Computed properties of Ra2TlTaO6 (Fm-3m)

The starting structure is a guess, made by putting other elements into another crystal's structure, with its cell estimated from like compounds, by learned potentials and a fit to DFT's volumes.

r2SCAN: meta-GGA DFT (our DFT code), gave the structure
HSE06: hybrid DFT (our DFT code), relaxed for itself
PBEsol: plane-wave DFT (our DFT code), relaxed for itself
PET-MAD-S 1.6: machine-learned potential, relaxed for itself

Computing times, on virtual CPUs of a shared AMD EPYC server
Method | k-points | One run
r2SCAN (our DFT code) | 6×6×6 | 31 s on 1 CPU
PBEsol (our DFT code) | 6×6×6 | 28 s on 1 CPU
r2SCAN-L (VASP) | 6×6×6 | not given
LAK (VASP) | 6×6×6 | not given
DD-r2SCANH (VASP) | 3×3×3 | not given
HSE06 (our DFT code) | 3×3×3 | 42 s on 1 CPU
PET-MAD-S 1.6 | n/a | under 1 s on 1 CPU
One run is the wall time to compute the 10-atom cell from scratch, at fixed geometry with those k-points, plus any analysis of its bands, orbitals and charges, which differs between methods. One run of DD-r2SCANH (VASP) leaves out the run for its permittivity. Semilocal runs correct the energies, forces and stresses of HSE06 (our DFT code) for a coarse k-mesh, and a single run's time leaves them out.

Spin-orbit coupling is left out of the properties listed below, though the crystal holds Ra and Tl. A static permittivity above about 25 can be sensitive to the pseudopotential for Ta. Programs then differ by 10 to 40%, and two that agree can share an error. The HSE06 k-mesh is coarse, which can put its gap about 0.05 eV off.

The crystal is cubic, Fm-3m (No. 225), with a = 8.517 Å. Its sites are O 24e (0, 0, 0.266); Ta 4b (0, 0, 1/2); Tl 4a (0, 0, 0); Ra 8c (1/4, 1/4, 1/4). Ta has 6 O at 1.99 Å; Tl has 6 O at 2.27 Å.

Band gap (eV): r2SCAN gives 2.59, HSE06 gives 3.70, PBEsol gives 2.28
Formation energy (eV/atom): r2SCAN gives −2.613, HSE06 gives −2.401, PBEsol gives −2.439
Volume per atom (Å³): r2SCAN gives 15.44, HSE06 gives 15.28, PBEsol gives 15.22, PET-MAD-S 1.6 gives 15.77
Mean static permittivity: r2SCAN gives 33.2, PBEsol gives 37.2
Bulk modulus (GPa): HSE06 gives 143, PBEsol gives 138, PET-MAD-S 1.6 gives 119
Harmonic-mean electron mass (m_e): r2SCAN gives 0.340, HSE06 gives 0.347, PBEsol gives 0.341

In r2SCAN the gap is indirect; the valence edge is mainly O p.

At 0 K, r2SCAN finds no imaginary vibration at the zone centre, though PET-MAD-S 1.6 finds a vibration that is very soft or unstable.